Relaxed structures from a DFT study of an As dangling bond (backed by two Ga and one As) near the interface of Al2O3 on As-terminated GaAs(001)

They can include metastable forms and reference structures, such as a clean host or a free molecule. Learned potentials proposed many of the starting structures, and made any amorphous part.

A reaction's end (Al56As56FGa48H3O78), relaxed in r2SCAN:
242
Lattice="11.3358 0 0 0 11.3358 0 -0.0883 -0.3394 31.3893" pbc="T T T"
As 9.631 3.495 0.043
As 3.555 3.672 0.233
As 1.089 6.609 0.27
As 7.507 7.308 0.336
As 0.8 0.336 0.38
H 0.038 5.523 0.464
As 10.152 10.043 0.58
As 4.75 10.117 0.701
Ga 5.53 3.057 1.361
Ga 8.595 5.305 1.393
As 6.054 0.693 1.53
Ga 11.154 2.465 1.584
Ga 2.64 5.37 1.727
Ga 11.263 8.097 1.798
Ga 5.839 8.179 1.868
Ga 2.656 10.858 1.86
Ga 8.468 10.971 2.23
As 7.081 3.997 3.012
As 1.341 3.801 3.121
As 9.86 6.619 3.146
As 4.215 6.742 3.087
As 4.221 0.883 3.268
As 9.94 1.166 3.328
As 1.36 9.413 3.289
As 7.126 9.424 3.505
Ga 5.644 5.334 4.514
Ga 8.392 2.528 4.597
Ga 2.84 2.556 4.6
Ga 11.294 5.22 4.572
Ga 2.827 8.032 4.652
Ga 8.582 7.963 4.743
Ga -0.003 10.946 4.655
Ga 5.619 10.85 4.799
As 1.466 1.033 6.009
As 7.046 1.057 6.047
As 4.27 3.923 6.011
As 9.848 3.882 6.041
As 1.383 6.622 6.029
As 7.043 6.638 6.081
As 4.179 9.45 6.134
As 9.938 9.512 6.074
Ga -0.022 2.436 7.414
Ga 5.639 2.474 7.456
Ga 2.813 5.268 7.474
Ga 8.467 5.259 7.51
Ga 0.015 8.085 7.462
Ga 5.653 8.077 7.508
Ga 2.806 10.944 7.506
Ga 8.488 10.948 7.454
As 9.914 1.022 8.865
As 4.241 1.05 8.877
As 1.383 3.839 8.866
As 7.05 3.848 8.908
As 4.224 6.682 8.908
As 9.9 6.704 8.874
As 1.395 9.503 8.895
As 7.071 9.534 8.879
Ga 2.81 2.443 10.306
Ga 8.487 2.436 10.3
Ga 5.654 5.29 10.32
Ga 11.3 5.269 10.284
Ga 2.816 8.111 10.327
Ga 8.49 8.114 10.302
Ga 11.3 10.908 10.296
Ga 5.673 10.981 10.296
As 1.392 0.99 11.679
As 7.102 1.028 11.745
As 4.228 3.893 11.711
As 9.847 3.904 11.71
As 1.385 6.665 11.713
As 7.087 6.698 11.733
As 9.871 9.521 11.741
As 4.243 9.569 11.689
Ga 11.258 2.411 13.012
Ga 5.699 2.526 13.102
Ga 11.267 8.046 13.116
Ga 5.688 8.182 13.081
Ga 2.838 10.965 13.142
Ga 2.804 5.277 13.165
Ga 8.456 5.294 13.242
Ga 8.496 10.943 13.219
As 1.358 3.737 14.432
As 9.955 1.062 14.541
As 4.268 1.151 14.475
As 4.289 6.782 14.498
As 1.384 9.457 14.462
As 7.038 9.51 14.615
As 7.039 3.86 14.679
As 9.909 6.695 14.668
Ga 11.232 5.005 15.909
Ga 2.836 8.15 15.927
Ga 0.115 10.946 15.902
Ga 5.666 11.105 15.906
Ga 2.806 2.464 15.976
Ga 5.492 5.285 16.021
Ga 8.537 2.406 16.081
Ga 8.539 8.197 16.124
As 1.927 6.032 17.01
As 9.576 10.123 17.139
As 3.707 10.178 17.156
As 1.856 0.593 17.384
As 3.708 4.307 17.429
As 7.041 1.006 17.537
As 10.118 3.574 17.506
As 7.04 6.679 17.499
H 5.944 2.095 17.698
H 1.445 6.259 18.43
Al 8.698 5.213 18.582
Al 10.044 9.855 19.413
Al 4.252 10.276 19.505
O 9.74 6.126 19.67
Al 6.4 7.407 19.72
O 10.91 8.342 19.953
O 5.08 8.749 20.019
O 5.318 0.306 20.09
O 8.188 4.354 20.147
O 8.416 10.153 20.119
O 2.247 7.516 20.215
O 2.585 10.33 20.173
Al 7.274 0.142 20.296
O 2.735 2.004 20.253
Al 1.487 0.585 20.409
O 5.484 3.267 20.415
O 5.132 6.275 20.443
Al 1.201 9.091 20.386
O 0.073 10.669 20.395
O 8.258 1.62 20.56
Al 4.45 1.813 20.571
O 0.267 1.979 20.601
O 0.361 4.65 20.602
Al 3.948 7.571 20.706
Al 7.247 3.087 20.816
O 2.85 4.705 20.782
Al 1.553 5.934 20.761
O 7.753 7.762 20.782
Al 1.543 3.289 20.92
Al 9.895 4.773 20.91
Al 9.599 7.435 20.902
Al 4.597 4.717 21.127
Al 9.992 1.676 21.282
Al 7.877 9.252 21.863
O 9.702 3.288 22.057
O 9.613 8.916 22.139
O 7.211 10.939 22.122
O 9.742 6.074 22.153
O 1.075 9.073 22.161
O 1.789 0.637 22.274
O 4.415 1.719 22.342
O 3.766 7.736 22.44
Al 10.942 10.129 22.389
O 10.156 0.412 22.487
O 1.331 6.391 22.483
O 7.013 2.932 22.593
O 4.849 4.563 22.843
O 1.505 3.472 22.86
O 4.159 10.264 22.934
Al 3.419 0.409 23.016
Al 2.072 7.929 23.024
O 6.683 8.538 23.159
Al 4.941 8.827 23.267
Al 8.579 3.088 23.412
Al 1.369 1.831 23.547
Al 5.457 2.621 23.455
Al 1.321 5.083 23.676
Al 7.516 0.249 23.756
Al 9.539 5.966 23.877
O 8.652 1.571 24.217
O 11.207 10.334 24.19
O 6.027 0.971 24.387
O 8.496 4.541 24.355
O 8.77 7.423 24.446
Al 10.066 0.431 24.518
O 2.761 1.167 24.483
O -0.023 1.849 24.562
Al 4.601 5.093 24.576
O 11.106 5.392 24.614
O 2.76 5.642 24.572
O 8.655 10.441 24.564
O 2.049 8.496 24.68
Al 6.738 7.697 24.819
O 4.946 3.356 24.943
O 4.922 8.269 24.938
O 6.288 5.963 25.01
Al 9.121 8.916 25.345
Al 0.772 9.536 25.425
Al 7.503 4.926 25.826
Al 3.482 9.054 25.813
Al 5.635 0.419 26.045
O 4.282 10.635 25.955
Al 2.88 0.585 26.172
Al 0 2.029 26.341
O 7.573 8.541 26.252
O 10.711 8.784 26.324
O 10.366 0.537 26.438
Al 10.826 5.152 26.437
Al 2.729 6.086 26.365
O 1.944 10.379 26.366
O 4.143 5.082 26.476
O 9.005 5.65 26.591
Al 4.719 3.426 26.718
O 4.446 1.565 26.845
O 1.716 1.906 26.797
O 10.627 3.502 26.927
O 1.124 5.666 26.937
O 6.967 0.206 27.046
O 6.551 3.876 26.953
O 3.164 7.727 26.968
Al 7.722 8.395 27.979
Al 10.372 0.318 28.204
Al 11.055 8.718 28.171
O 3.732 3.204 28.409
Al 8.845 5.676 28.371
Al 1.704 2.395 28.544
O 7.42 6.719 28.469
O 0.24 10.37 28.635
O 11.197 1.803 28.695
Al 6.809 3.638 28.725
O 10.548 5.54 28.677
O 1.019 7.663 28.697
O 9.35 8.662 28.685
Al 6.941 0.309 28.792
Al 4.423 1.456 28.763
Al 2.962 7.761 28.766
O 8.837 -0.001 28.915
O 8.496 4.038 28.859
Al 1.032 5.782 28.866
O 5.133 -0.141 29.048
Al 10.536 3.559 29.042
O 2.878 5.942 29.038
O 2.64 0.949 29.09
O 6.192 2.045 29.07
O 1.054 3.933 29.13
O 6.927 9.413 29.154
O 4.814 7.764 29.315
O 3.011 9.479 29.34
O 5.646 4.9 29.389
Al 1.788 10.756 29.532
Al 3.883 4.563 29.574
Al 6.114 6.598 29.731
Al 4.932 9.557 29.653
Al 8.54 9.926 30.005
F 7.336 -0.141 30.684

A reaction's end (Al56As56FGa48H4O78, net moment 1 μB), relaxed in HSE06:
243
Lattice="11.3358 0 0 0 11.3358 0 -0.0883 -0.3394 31.3893" pbc="T T T"
As 10.192 4.07 0.181
As 3.639 3.52 0.29
As 1.292 6.687 0.255
As 7.521 7.37 0.304
As 0.848 0.399 0.385
H 11.324 5.144 0.39
As 6.66 0.572 0.529
As 10.297 10.065 0.59
As 4.875 10.228 0.713
Ga 8.512 5.438 1.542
Ga 5.434 2.534 1.722
Ga 11.297 2.496 1.705
Ga 2.762 5.312 1.686
Ga 0.056 8.114 1.787
Ga 5.881 8.255 1.869
Ga 2.775 11.035 1.878
Ga 8.457 11.061 2.014
As 7.059 3.963 2.986
As 4.257 6.79 3.058
As 1.376 3.907 3.186
As 9.878 6.755 3.164
As 4.136 1.167 3.292
As 9.907 1.202 3.262
As 1.45 9.517 3.25
As 7.15 9.597 3.434
Ga 5.672 5.368 4.489
Ga 8.43 2.629 4.584
Ga 11.289 5.327 4.586
Ga 2.882 8.113 4.628
Ga 0.009 11.022 4.607
Ga 2.763 2.581 4.699
Ga 8.557 8.128 4.725
Ga 5.62 11.063 4.665
As 7.067 1.159 6.024
As 4.262 3.995 6.009
As 9.869 3.963 6.048
As 1.412 6.724 6.012
As 7.051 6.725 6.037
As 1.384 1.097 6.069
As 4.228 9.597 6.05
As 9.955 9.613 6.062
Ga 5.646 2.559 7.444
Ga 0.029 8.17 7.445
Ga 8.489 11.041 7.439
Ga 11.283 2.512 7.459
Ga 8.465 5.349 7.488
Ga 2.828 5.354 7.468
Ga 5.656 8.184 7.452
Ga 2.811 11.012 7.48
As 4.245 1.121 8.859
As 9.887 1.1 8.893
As 1.392 3.921 8.865
As 7.054 3.934 8.899
As 4.234 6.787 8.884
As 9.912 6.78 8.857
As 1.407 9.578 8.888
As 7.078 9.609 8.858
Ga 2.816 2.513 10.295
Ga 8.466 2.515 10.316
Ga 11.303 5.341 10.28
Ga 5.652 5.376 10.301
Ga 2.817 8.182 10.326
Ga 8.494 8.183 10.284
Ga 5.672 11.048 10.281
Ga 11.302 10.979 10.291
As 1.397 1.059 11.675
As 4.234 3.964 11.7
As 9.848 3.974 11.714
As 1.39 6.729 11.714
As 7.095 6.764 11.725
As 4.245 9.638 11.689
As 9.872 9.584 11.734
As 7.089 1.088 11.752
Ga 11.254 2.468 13.013
Ga 5.689 2.586 13.105
Ga 11.261 8.105 13.112
Ga 5.692 8.243 13.072
Ga 2.834 11.03 13.143
Ga 2.807 5.332 13.164
Ga 8.451 5.353 13.245
Ga 8.492 10.997 13.218
As 1.36 3.788 14.436
As 9.955 1.107 14.547
As 4.26 1.209 14.49
As 4.301 6.834 14.49
As 1.381 9.514 14.459
As 7.037 9.559 14.624
As 7.04 3.905 14.685
As 9.905 6.752 14.674
Ga 11.224 5.054 15.905
Ga 2.833 8.191 15.905
Ga 0.108 10.985 15.913
Ga 5.66 11.151 15.912
Ga 2.792 2.511 15.994
Ga 5.491 5.33 16.017
Ga 8.533 2.441 16.091
Ga 8.537 8.242 16.137
As 1.929 6.08 16.988
As 3.69 10.217 17.148
As 9.552 10.188 17.153
As 1.859 0.616 17.401
As 3.693 4.373 17.427
As 10.14 3.593 17.502
As 7.055 6.683 17.509
As 7.031 1.039 17.556
H 5.933 2.124 17.727
H 1.47 6.352 18.401
Al 8.7 5.195 18.589
Al 10.025 9.827 19.417
Al 4.227 10.237 19.499
O 9.731 6.095 19.697
Al 6.38 7.369 19.731
O 10.886 8.316 19.951
O 5.043 8.699 20.006
O 5.3 0.261 20.096
O 8.184 4.312 20.145
O 8.393 10.108 20.119
O 2.221 7.462 20.247
O 2.558 10.281 20.17
Al 7.263 0.106 20.289
O 2.723 1.965 20.277
Al 1.473 0.546 20.416
O 5.471 3.222 20.426
Al 1.175 9.05 20.398
O 0.053 10.632 20.419
O 5.117 6.231 20.47
O 8.256 1.576 20.561
Al 4.438 1.767 20.586
O 0.255 1.939 20.613
O 0.352 4.61 20.629
Al 3.929 7.526 20.714
Al 7.244 3.043 20.806
O 2.836 4.656 20.82
Al 1.545 5.883 20.807
O 7.73 7.725 20.797
Al 1.526 3.242 20.95
Al 9.88 4.739 20.923
Al 9.579 7.403 20.918
Al 4.585 4.666 21.146
Al 9.98 1.638 21.289
Al 7.862 9.217 21.861
O 9.686 3.247 22.062
O 9.595 8.882 22.141
O 7.2 10.898 22.116
O 9.723 6.035 22.17
O 1.051 9.028 22.171
O 1.771 0.596 22.285
O 4.401 1.673 22.356
O 3.759 7.699 22.446
Al 10.923 10.098 22.384
O 10.141 0.38 22.499
O 1.326 6.347 22.52
O 7.006 2.877 22.58
O 1.467 3.421 22.893
O 4.833 4.477 22.863
Al 3.4 0.37 23.027
Al 2.067 7.895 23.02
O 4.125 10.218 22.95
O 6.67 8.508 23.17
Al 4.931 8.792 23.276
Al 5.456 2.583 23.448
Al 8.559 3.037 23.409
Al 1.333 1.774 23.564
Al 7.505 0.2 23.748
Al 1.309 5.037 23.707
Al 9.512 5.912 23.893
O 8.63 1.524 24.222
O 11.188 10.296 24.19
O 6.009 0.901 24.371
O 8.47 4.483 24.357
O 8.743 7.376 24.448
Al 10.036 0.381 24.526
O 2.733 1.125 24.491
O -0.042 1.766 24.606
Al 4.613 5.021 24.596
O 11.085 5.356 24.631
O 2.769 5.569 24.584
O 8.646 10.392 24.558
O 2.048 8.456 24.677
Al 6.735 7.647 24.822
O 4.922 8.226 24.944
O 5.066 3.313 24.975
O 6.277 5.917 25.019
Al 9.107 8.868 25.337
Al 0.765 9.492 25.404
Al 7.473 4.854 25.833
Al 3.474 8.985 25.808
O 4.229 10.581 25.934
Al 5.603 0.336 26.009
Al 2.843 0.525 26.17
O 7.575 8.486 26.267
O 10.711 8.731 26.299
Al -0.032 1.952 26.382
Al 2.749 6.008 26.37
O 1.9 10.326 26.387
O 10.281 0.495 26.497
O 4.151 4.997 26.476
Al 10.815 5.127 26.452
O 8.971 5.596 26.571
O 4.433 1.502 26.813
O 1.685 1.837 26.817
Al 4.786 3.368 26.753
O 10.623 3.462 26.917
O 1.14 5.598 26.918
O 6.957 0.003 26.958
O 6.584 3.841 27.037
O 3.165 7.659 26.966
Al 7.714 8.387 27.996
Al 11.087 8.678 28.121
Al 10.288 0.296 28.268
Al 8.818 5.622 28.339
O 3.723 3.125 28.422
Al 1.738 2.364 28.545
O 7.429 6.712 28.5
O 10.546 5.524 28.573
O 9.387 8.617 28.646
Al 6.883 0.086 28.685
Al 4.409 1.357 28.71
O 11.138 1.777 28.705
O 1.017 7.598 28.659
O 0.173 10.338 28.662
O 8.57 3.958 28.839
Al 1.041 5.722 28.829
Al 2.936 7.685 28.762
O 6.175 1.883 28.904
Al 6.847 3.524 28.853
Al 10.522 3.538 28.895
O 5.071 -0.287 28.953
O 2.89 5.864 29.038
O 8.772 0.012 29.123
O 2.627 0.879 29.067
O 1.029 3.889 29.085
O 7.073 9.503 29.211
O 4.806 7.766 29.3
O 5.647 4.859 29.391
O 2.897 9.404 29.378
Al 1.725 10.734 29.547
Al 3.896 4.466 29.628
Al 6.086 6.562 29.734
Al 4.709 9.523 29.741
Al 8.733 9.745 29.997
F 7.169 3.101 30.832
H 6.824 2.214 31.005

A reaction's end (Al56As56FGa48H4O78, net moment 1 μB), relaxed in HSE06:
243
Lattice="11.3358 0 0 0 11.3358 0 -0.0883 -0.3394 31.3893" pbc="T T T"
As 10.179 4.081 0.169
As 3.526 3.563 0.276
As 1.271 6.726 0.262
As 7.502 7.39 0.313
As 0.83 0.42 0.375
H 11.313 5.141 0.415
As 10.295 10.058 0.558
As 4.812 10.185 0.741
As 6.501 0.612 0.89
Ga 8.471 5.416 1.482
Ga 11.263 2.52 1.708
Ga 5.341 2.732 1.675
Ga 2.7 5.343 1.708
Ga 0.029 8.102 1.818
Ga 5.861 8.224 1.889
Ga 2.729 11.064 1.899
Ga 8.522 10.971 2.056
As 7.032 3.996 2.985
As 4.222 6.79 3.079
As 1.34 3.915 3.207
As 9.827 6.743 3.156
As 4.117 1.22 3.271
As 9.887 1.209 3.27
As 1.414 9.534 3.263
As 7.113 9.587 3.46
Ga 5.646 5.378 4.509
Ga 8.386 2.63 4.581
Ga 11.249 5.34 4.591
Ga 2.849 8.126 4.638
Ga 11.32 11.032 4.629
Ga 2.734 2.587 4.712
Ga 8.539 8.117 4.74
Ga 5.579 11.093 4.663
As 7.037 1.165 6.031
As 4.236 4 6.02
As 9.833 3.965 6.046
As 1.381 6.73 6.017
As 4.201 9.61 6.049
As 1.359 1.107 6.084
As 7.025 6.731 6.055
As 9.927 9.616 6.071
Ga 8.463 11.045 7.446
Ga 11.253 2.522 7.465
Ga 5.62 2.567 7.454
Ga 8.439 5.349 7.498
Ga 2.802 5.362 7.473
Ga 0.005 8.175 7.454
Ga 5.63 8.197 7.458
Ga 2.788 11.019 7.49
As 4.224 1.125 8.867
As 9.863 1.105 8.898
As 1.368 3.927 8.868
As 7.031 3.936 8.908
As 4.21 6.794 8.886
As 9.89 6.781 8.862
As 1.386 9.581 8.894
As 7.054 9.615 8.865
Ga 2.794 2.519 10.299
Ga 8.447 2.518 10.324
Ga 11.284 5.346 10.287
Ga 5.631 5.383 10.304
Ga 2.798 8.187 10.333
Ga 8.473 8.187 10.288
Ga 11.282 10.984 10.295
Ga 5.652 11.054 10.29
As 1.38 1.061 11.677
As 4.217 3.968 11.701
As 9.832 3.976 11.719
As 1.374 6.732 11.72
As 7.077 6.768 11.728
As 4.229 9.641 11.694
As 9.856 9.586 11.735
As 7.073 1.09 11.758
Ga 11.24 2.472 13.016
Ga 5.673 2.59 13.107
Ga 11.248 8.109 13.116
Ga 5.678 8.247 13.077
Ga 2.82 11.035 13.147
Ga 2.794 5.335 13.17
Ga 8.434 5.356 13.248
Ga 8.48 10.998 13.222
As 1.351 3.788 14.437
As 9.946 1.106 14.547
As 4.247 1.213 14.492
As 4.291 6.834 14.495
As 1.372 9.515 14.46
As 7.027 9.559 14.626
As 7.028 3.907 14.686
As 9.893 6.753 14.673
Ga 11.215 5.056 15.902
Ga 2.827 8.196 15.908
Ga 0.103 10.987 15.915
Ga 5.654 11.156 15.91
Ga 2.784 2.514 16
Ga 5.484 5.33 16.024
Ga 8.526 2.442 16.089
Ga 8.53 8.244 16.141
As 1.917 6.088 16.986
As 3.69 10.219 17.149
As 9.55 10.186 17.155
As 1.855 0.615 17.405
As 3.68 4.38 17.43
As 10.142 3.587 17.495
As 7.061 6.675 17.512
As 7.029 1.039 17.552
H 5.933 2.126 17.723
H 1.455 6.364 18.396
Al 8.713 5.19 18.59
Al 10.038 9.82 19.417
Al 4.242 10.23 19.5
O 9.748 6.088 19.696
Al 6.395 7.359 19.736
O 10.902 8.309 19.945
O 5.057 8.689 20.002
O 5.315 0.254 20.096
O 8.2 4.307 20.142
O 8.404 10.099 20.114
O 2.237 7.453 20.244
O 2.572 10.274 20.166
Al 7.277 0.097 20.296
O 2.739 1.96 20.271
Al 1.49 0.541 20.414
O 5.486 3.218 20.421
Al 1.191 9.043 20.394
O 0.068 10.626 20.416
O 5.136 6.221 20.481
O 8.272 1.568 20.551
Al 4.454 1.763 20.584
O 0.272 1.933 20.61
O 0.368 4.605 20.627
Al 3.944 7.516 20.714
Al 7.26 3.035 20.798
O 2.854 4.65 20.822
Al 1.562 5.876 20.811
O 7.748 7.716 20.795
Al 1.543 3.237 20.948
Al 9.896 4.733 20.925
Al 9.598 7.395 20.919
Al 4.601 4.655 21.155
Al 9.995 1.633 21.283
Al 7.88 9.206 21.861
O 9.701 3.24 22.058
O 9.615 8.876 22.135
O 7.218 10.888 22.113
O 9.736 6.027 22.172
O 1.068 9.02 22.166
O 1.793 0.591 22.279
O 4.416 1.676 22.353
O 3.777 7.694 22.446
Al 10.941 10.095 22.377
O 10.154 0.374 22.49
O 1.345 6.342 22.522
O 7.025 2.868 22.567
O 1.486 3.419 22.89
O 4.841 4.449 22.874
O 4.147 10.213 22.937
Al 3.425 0.367 23.023
Al 2.086 7.892 23.018
O 6.689 8.498 23.166
Al 4.952 8.788 23.272
Al 5.479 2.587 23.446
Al 8.572 3.029 23.405
Al 1.356 1.771 23.556
Al 7.523 0.189 23.746
Al 1.328 5.034 23.712
Al 9.517 5.896 23.898
O 8.644 1.514 24.218
O 11.216 10.302 24.177
O 6.016 0.889 24.34
O 8.475 4.47 24.355
O 8.754 7.371 24.438
Al 10.056 0.378 24.514
O 2.755 1.125 24.486
O 8.671 10.381 24.547
O -0.021 1.762 24.593
Al 4.646 5.002 24.612
O 11.099 5.352 24.627
O 2.796 5.561 24.583
O 2.073 8.464 24.672
Al 6.759 7.63 24.818
O 4.947 8.224 24.941
O 5.175 3.315 24.997
O 6.292 5.907 25.024
Al 9.121 8.857 25.331
Al 0.788 9.499 25.391
Al 3.499 8.972 25.799
Al 7.472 4.814 25.852
O 4.23 10.579 25.921
Al 5.601 0.335 25.971
Al 2.856 0.526 26.168
O 7.596 8.468 26.269
O 10.733 8.728 26.277
Al -0.004 1.951 26.367
Al 2.777 5.992 26.368
O 1.902 10.334 26.396
O 10.305 0.495 26.484
O 4.167 4.966 26.479
Al 10.825 5.13 26.45
O 8.978 5.585 26.551
O 4.461 1.5 26.808
O 1.709 1.838 26.813
Al 4.889 3.375 26.794
O 6.974 -0.041 26.876
O 10.653 3.458 26.9
O 1.162 5.596 26.9
O 3.19 7.651 26.96
O 6.632 3.856 27.113
Al 7.734 8.357 27.995
Al 11.113 8.674 28.089
Al 10.312 0.306 28.251
Al 8.816 5.569 28.314
O 3.743 3.105 28.444
Al 1.782 2.373 28.537
O 10.559 5.533 28.528
O 7.455 6.695 28.523
Al 6.912 0.078 28.585
O 1.034 7.599 28.643
O 9.418 8.602 28.617
Al 4.446 1.341 28.697
O 11.166 1.772 28.701
O 0.176 10.333 28.661
O 8.64 3.908 28.828
Al 1.046 5.719 28.795
Al 2.943 7.685 28.753
O 5.107 -0.314 28.942
O 6.214 1.827 28.883
Al 10.533 3.525 28.869
O 2.886 5.87 29.032
O 8.786 0.014 29.094
O 2.654 0.869 29.064
Al 6.908 3.465 29.136
O 1.041 3.891 29.074
O 7.122 9.508 29.205
O 4.816 7.778 29.301
O 5.617 4.884 29.399
O 2.898 9.404 29.386
Al 1.729 10.741 29.537
Al 3.896 4.478 29.618
Al 6.088 6.556 29.734
Al 4.703 9.522 29.742
Al 8.798 9.732 29.932
H 6.768 0.422 30.82
F 7.118 3.273 30.839

A reaction's end (Al56As56FGa48H3O78), relaxed in HSE06:
242
Lattice="11.3358 0 0 0 11.3358 0 -0.0883 -0.3394 31.3893" pbc="T T T"
As 9.632 3.484 0.019
As 3.54 3.572 0.244
As 1.08 6.556 0.254
As 7.536 7.322 0.314
As 0.815 0.38 0.367
H 0.016 5.493 0.491
As 10.241 10.048 0.565
As 4.798 10.112 0.745
As 6.384 0.603 1.079
Ga 8.582 5.291 1.371
Ga 11.158 2.519 1.598
Ga 5.32 2.816 1.683
Ga 2.654 5.316 1.696
Ga 11.32 8.087 1.794
Ga 5.88 8.148 1.882
Ga 2.7 10.99 1.864
Ga 8.521 10.95 2.162
As 7.07 3.979 2.984
As 1.322 3.83 3.146
As 4.215 6.732 3.06
As 9.841 6.656 3.122
As 4.179 1.12 3.214
As 9.937 1.176 3.302
As 1.405 9.471 3.251
As 7.126 9.483 3.482
Ga 5.646 5.325 4.499
Ga 8.398 2.569 4.58
Ga 11.276 5.271 4.563
Ga 2.848 8.068 4.622
Ga -0.005 10.97 4.638
Ga 2.761 2.536 4.657
Ga 8.56 8.005 4.734
Ga 5.612 10.998 4.683
As 7.046 1.109 6.03
As 4.237 3.943 6.002
As 9.845 3.92 6.035
As 1.387 6.671 6.007
As 4.197 9.547 6.05
As 1.399 1.052 6.058
As 7.024 6.665 6.061
As 9.932 9.541 6.06
Ga 5.623 2.513 7.445
Ga 11.277 2.473 7.438
Ga 8.477 10.983 7.436
Ga 2.807 5.309 7.463
Ga 8.451 5.293 7.498
Ga 0.014 8.119 7.45
Ga 5.64 8.145 7.457
Ga 2.802 10.971 7.49
As 4.233 1.079 8.868
As 9.883 1.055 8.877
As 1.375 3.879 8.862
As 7.036 3.883 8.902
As 4.217 6.741 8.88
As 9.896 6.734 8.862
As 1.393 9.533 8.888
As 7.062 9.568 8.864
Ga 2.803 2.477 10.297
Ga 8.463 2.469 10.309
Ga 5.641 5.338 10.3
Ga 11.292 5.302 10.283
Ga 2.807 8.142 10.325
Ga 8.483 8.145 10.288
Ga 11.293 10.941 10.289
Ga 5.664 11.012 10.289
As 1.386 1.022 11.676
As 4.223 3.93 11.701
As 9.837 3.936 11.712
As 1.38 6.694 11.715
As 7.082 6.729 11.727
As 4.235 9.601 11.69
As 9.863 9.551 11.735
As 7.085 1.054 11.753
Ga 11.248 2.438 13.013
Ga 5.686 2.558 13.103
Ga 11.256 8.075 13.114
Ga 5.685 8.212 13.076
Ga 2.829 10.997 13.145
Ga 2.799 5.303 13.168
Ga 8.444 5.322 13.245
Ga 8.489 10.968 13.222
As 1.352 3.761 14.437
As 4.257 1.181 14.486
As 4.293 6.806 14.495
As 1.376 9.485 14.464
As 9.95 1.083 14.55
As 7.033 9.532 14.624
As 7.034 3.88 14.687
As 9.9 6.724 14.673
Ga 11.221 5.03 15.909
Ga 2.832 8.169 15.914
Ga 0.106 10.964 15.915
Ga 5.661 11.129 15.912
Ga 2.794 2.488 15.988
Ga 5.49 5.307 16.022
Ga 8.533 2.424 16.094
Ga 8.535 8.22 16.137
As 1.929 6.055 16.994
As 3.69 10.202 17.152
As 9.547 10.169 17.151
As 1.859 0.601 17.398
As 3.694 4.345 17.427
As 10.128 3.585 17.512
As 7.051 6.679 17.51
As 7.034 1.021 17.555
H 5.937 2.109 17.723
H 1.47 6.319 18.409
Al 8.703 5.207 18.596
Al 10.034 9.847 19.42
Al 4.239 10.261 19.501
O 9.74 6.116 19.695
Al 6.393 7.394 19.729
O 10.897 8.338 19.954
O 5.06 8.726 20.008
O 5.309 0.286 20.096
O 8.405 10.139 20.126
O 8.191 4.341 20.158
O 2.232 7.488 20.238
O 2.572 10.307 20.175
Al 7.272 0.134 20.293
O 2.735 1.989 20.272
Al 1.485 0.571 20.417
O 5.485 3.248 20.43
Al 1.187 9.074 20.397
O 0.066 10.655 20.414
O 5.126 6.258 20.458
O 8.261 1.607 20.566
Al 4.45 1.794 20.584
O 0.267 1.964 20.611
O 0.363 4.634 20.625
Al 3.94 7.552 20.708
Al 7.253 3.072 20.823
O 2.849 4.683 20.81
Al 1.556 5.908 20.799
O 7.744 7.753 20.791
Al 1.54 3.269 20.944
Al 9.893 4.765 20.926
Al 9.592 7.427 20.918
Al 4.598 4.697 21.142
Al 9.991 1.666 21.29
Al 7.875 9.246 21.86
O 9.697 3.275 22.064
O 9.607 8.908 22.143
O 7.212 10.928 22.124
O 9.742 6.063 22.173
O 1.064 9.052 22.168
O 1.788 0.624 22.282
O 4.42 1.694 22.354
O 3.769 7.725 22.44
Al 10.937 10.124 22.382
O 10.153 0.406 22.494
O 1.333 6.372 22.512
O 7.016 2.907 22.599
O 1.492 3.451 22.883
O 4.855 4.531 22.855
Al 3.416 0.392 23.022
Al 2.078 7.917 23.019
O 4.144 10.243 22.952
O 6.684 8.531 23.165
Al 4.943 8.814 23.272
Al 8.577 3.069 23.417
Al 5.462 2.601 23.459
Al 1.363 1.807 23.562
Al 1.315 5.063 23.702
Al 7.527 0.235 23.754
Al 9.539 5.941 23.898
O 8.657 1.556 24.225
O 11.214 10.332 24.181
O 6.041 0.944 24.399
O 8.49 4.519 24.36
Al 10.068 0.418 24.524
O 2.757 1.143 24.488
O 8.764 7.402 24.454
O -0.019 1.821 24.589
Al 4.606 5.062 24.585
O 11.102 5.37 24.643
O 2.766 5.61 24.581
O 8.666 10.428 24.565
O 2.063 8.483 24.672
Al 6.744 7.679 24.816
O 4.932 8.254 24.94
O 4.963 3.33 24.95
O 6.288 5.947 25.013
Al 9.126 8.899 25.334
Al 0.787 9.528 25.397
Al 7.497 4.905 25.828
Al 3.489 9.031 25.808
Al 5.644 0.384 26.049
O 4.28 10.613 25.96
Al 2.884 0.559 26.173
O 7.581 8.53 26.252
O 10.734 8.763 26.289
Al 0.006 1.998 26.369
Al 2.739 6.053 26.365
O 1.947 10.351 26.366
O 10.354 0.517 26.462
O 4.15 5.051 26.474
Al 10.826 5.128 26.478
O 8.993 5.621 26.593
Al 4.732 3.399 26.724
O 4.457 1.536 26.841
O 1.726 1.879 26.801
O 1.143 5.627 26.943
O 6.973 0.126 27.047
O 10.63 3.472 26.952
O 6.552 3.858 26.96
O 3.173 7.699 26.961
Al 7.722 8.399 27.977
Al 11.108 8.687 28.111
Al 10.375 0.306 28.225
O 3.733 3.174 28.41
Al 8.835 5.656 28.37
Al 1.738 2.377 28.543
O 7.424 6.731 28.476
O 10.554 5.516 28.631
O 9.406 8.595 28.629
O 0.231 10.337 28.636
Al 4.438 1.419 28.747
O 11.224 1.776 28.695
Al 6.799 3.604 28.733
O 1.04 7.627 28.675
Al 6.939 0.198 28.787
Al 2.962 7.724 28.754
O 8.473 4.035 28.876
Al 1.048 5.75 28.87
O 5.118 -0.206 29.034
O 8.866 -0.026 29.007
O 6.184 1.997 29.024
Al 10.56 3.537 29.034
O 2.655 0.911 29.075
O 1.069 3.909 29.125
O 2.901 5.917 29.062
O 7.074 9.484 29.201
O 4.834 7.79 29.295
O 5.647 4.885 29.4
O 2.96 9.439 29.376
Al 1.766 10.751 29.542
Al 3.892 4.514 29.608
Al 6.112 6.588 29.731
Al 4.798 9.551 29.713
Al 8.751 9.776 29.93
F 7.184 0.13 30.726
